Relaxed structures: Fm-3m Pt(111) on Pm-3m ScAl3(111)

13 cells of Pt(111) on 3 of ScAl3(111), with [3-41] along [1-21]; the film is strained by −0.4% and −0.4% in the plane and +0.7% along its normal. The learned potential PET-MAD placed the film on the substrate, for up to three pairs of terminations. DFT then relaxed up to 6 Å on each side of the interface, with the rest of the substrate held and the rest of the film rigid, and the same atoms of each slab alone.

The interface (Al45Pt78Sc15), relaxed in r2SCAN+rVV10:
138
Lattice="0 9.9926 0 -8.6538 -4.9963 0 0 0 38.4" pbc="T T F"
Al -7.195 -4.149 7.642
Al -5.771 -1.688 7.643
Al -7.231 0.847 7.644
Al -4.311 0.848 7.642
Al -1.462 0.847 7.644
Al -2.887 3.308 7.643
Al -4.347 5.843 7.644
Al -1.426 5.844 7.642
Al -0.002 8.304 7.643
Sc -2.889 -1.661 7.729
Sc -5.774 3.335 7.729
Sc -0.005 3.335 7.729
Al -7.203 -2.502 10.044
Al -4.34 -2.502 10.044
Al -2.888 0.013 10.043
Al -7.224 2.494 10.044
Al -4.318 2.494 10.044
Al -1.455 2.494 10.044
Al -5.772 5.01 10.043
Al -0.003 5.01 10.043
Al -1.434 7.49 10.044
Sc -5.772 0.001 10.106
Sc -0.003 0.001 10.106
Sc -2.888 4.997 10.106
Sc -5.769 -3.331 12.424
Al -7.212 -0.833 12.424
Al -4.327 -0.833 12.424
Al -1.442 -0.833 12.424
Al -5.769 1.665 12.424
Sc -2.885 1.665 12.424
Al 0 1.665 12.424
Al -7.212 4.164 12.424
Al -4.327 4.164 12.424
Al -1.442 4.164 12.424
Al -2.885 6.662 12.424
Sc 0 6.662 12.424
Al -7.216 -4.142 14.772
Al -5.786 -1.633 14.8
Al -4.313 0.817 14.8
Al -1.475 0.827 14.793
Al -7.184 0.852 14.809
Al -8.635 3.319 14.783
Sc -5.735 3.336 14.795
Al -2.885 3.315 14.757
Sc -0.022 3.348 14.765
Al -4.36 5.84 14.767
Al -1.431 5.834 14.768
Sc -2.883 8.294 14.785
Sc -2.931 4.986 17.031
Al -4.513 -2.597 17.112
Al -7.339 -2.378 17.106
Sc -0.015 0.002 17.052
Al -0.01 5.132 17.126
Al -2.836 -0.303 17.221
Sc -5.712 0.074 17.19
Al -4.115 2.414 17.207
Al -7.035 2.639 17.197
Al -1.346 2.551 17.209
Al -5.835 5.03 17.202
Al -1.414 7.413 17.203
Pt -7.997 1.611 19.134
Pt -6.451 -2.958 19.224
Pt -8.529 -1.082 19.204
Pt -2.624 3.278 19.184
Pt -7.263 4.373 19.235
Pt -1.919 5.969 19.232
Pt -1.287 8.748 19.239
Pt -3.881 -2.024 19.335
Pt -3.365 0.686 19.298
Pt -0.572 1.348 19.27
Pt -5.393 2.444 19.262
Pt -4.527 5.172 19.254
Pt -5.962 -0.257 19.658
Pt -8.117 -2.505 21.632
Pt -2.14 1.736 21.621
Pt -6.829 2.868 21.632
Pt -4.15 3.632 21.581
Pt -1.493 4.402 21.571
Pt -6.14 5.535 21.623
Pt -3.448 6.325 21.609
Pt -0.812 7.137 21.592
Pt -0.143 9.811 21.619
Pt -5.453 -1.81 21.741
Pt -2.796 -0.937 21.666
Pt -7.554 0.2 21.709
Pt -4.815 0.968 21.732
Pt -7.721 -4.066 23.926
Pt -7.069 -1.372 23.948
Pt -1.725 0.179 23.936
Pt -3.719 2.097 23.923
Pt -1.065 2.866 23.904
Pt -8.403 3.245 23.921
Pt -5.725 3.992 23.914
Pt -3.068 4.766 23.895
Pt -0.438 5.555 23.918
Pt -5.058 6.665 23.934
Pt -2.406 7.467 23.912
Pt -4.391 -0.608 23.96
Pt -6.412 1.326 23.954
Pt -6.662 -2.934 26.186
Pt -3.999 -2.165 26.186
Pt -5.996 -0.243 26.186
Pt -3.333 0.525 26.186
Pt -0.67 1.294 26.186
Pt -7.993 1.678 26.186
Pt -5.33 2.447 26.186
Pt -2.668 3.216 26.186
Pt -0.005 3.984 26.186
Pt -7.327 4.369 26.186
Pt -4.665 5.137 26.186
Pt -2.002 5.906 26.186
Pt -1.336 8.596 26.186
Pt -8.217 -2.55 28.451
Pt -5.554 -1.782 28.451
Pt -2.891 -1.013 28.451
Pt -7.551 0.14 28.451
Pt -4.888 0.909 28.451
Pt -2.226 1.677 28.451
Pt -6.885 2.83 28.451
Pt -4.223 3.599 28.451
Pt -1.56 4.368 28.451
Pt -6.22 5.521 28.451
Pt -3.557 6.289 28.451
Pt -0.894 7.058 28.451
Pt -0.229 9.748 28.451
Pt -7.777 -4.087 30.755
Pt -7.112 -1.397 30.755
Pt -4.449 -0.628 30.755
Pt -1.786 0.14 30.755
Pt -6.446 1.293 30.755
Pt -3.783 2.062 30.755
Pt -1.12 2.831 30.755
Pt -8.443 3.215 30.755
Pt -5.78 3.984 30.755
Pt -3.117 4.752 30.755
Pt -0.455 5.521 30.755
Pt -5.114 6.674 30.755
Pt -2.452 7.443 30.755

The strained slab of Fm-3m Pt(111) alone (Pt78), relaxed in r2SCAN+rVV10:
78
Lattice="0 9.9926 0 -8.6538 -4.9963 0 0 0 25.6" pbc="T T F"
Pt -6.587 -2.89 7.1
Pt -3.925 -2.122 7.1
Pt -8.584 -0.969 7.1
Pt -5.921 -0.2 7.1
Pt -3.259 0.569 7.1
Pt -0.596 1.337 7.1
Pt -7.918 1.722 7.1
Pt -5.256 2.49 7.1
Pt -2.593 3.259 7.1
Pt -7.253 4.412 7.1
Pt -4.59 5.181 7.1
Pt -1.927 5.949 7.1
Pt -1.262 8.64 7.1
Pt -8.139 -2.509 9.404
Pt -5.476 -1.74 9.404
Pt -2.813 -0.971 9.404
Pt -7.473 0.182 9.404
Pt -4.81 0.95 9.404
Pt -2.147 1.719 9.404
Pt -6.807 2.872 9.404
Pt -4.144 3.641 9.404
Pt -1.482 4.409 9.404
Pt -6.141 5.562 9.404
Pt -3.479 6.331 9.404
Pt -0.816 7.1 9.404
Pt -0.15 9.79 9.404
Pt -7.694 -4.045 11.668
Pt -7.028 -1.355 11.668
Pt -4.365 -0.586 11.668
Pt -1.703 0.182 11.668
Pt -6.362 1.335 11.668
Pt -3.7 2.104 11.668
Pt -1.037 2.873 11.668
Pt -8.359 3.257 11.668
Pt -5.697 4.026 11.668
Pt -3.034 4.794 11.668
Pt -0.371 5.563 11.668
Pt -5.031 6.716 11.668
Pt -2.368 7.485 11.668
Pt -6.581 -2.892 13.932
Pt -3.919 -2.123 13.932
Pt -8.578 -0.97 13.932
Pt -5.916 -0.201 13.932
Pt -3.253 0.567 13.932
Pt -0.59 1.336 13.932
Pt -7.913 1.72 13.932
Pt -5.25 2.489 13.932
Pt -2.587 3.258 13.932
Pt -7.247 4.411 13.932
Pt -4.584 5.179 13.932
Pt -1.922 5.948 13.932
Pt -1.256 8.638 13.932
Pt -8.136 -2.508 16.196
Pt -5.474 -1.74 16.196
Pt -2.811 -0.971 16.196
Pt -7.471 0.182 16.196
Pt -4.808 0.951 16.196
Pt -2.145 1.719 16.196
Pt -6.805 2.872 16.196
Pt -4.142 3.641 16.196
Pt -1.48 4.41 16.196
Pt -6.139 5.563 16.196
Pt -3.477 6.331 16.196
Pt -0.814 7.1 16.196
Pt -0.148 9.79 16.196
Pt -7.697 -4.045 18.5
Pt -7.031 -1.355 18.5
Pt -4.369 -0.586 18.5
Pt -1.706 0.182 18.5
Pt -6.365 1.335 18.5
Pt -3.703 2.104 18.5
Pt -1.04 2.873 18.5
Pt -8.363 3.257 18.5
Pt -5.7 4.026 18.5
Pt -3.037 4.794 18.5
Pt -0.374 5.563 18.5
Pt -5.034 6.716 18.5
Pt -2.371 7.485 18.5
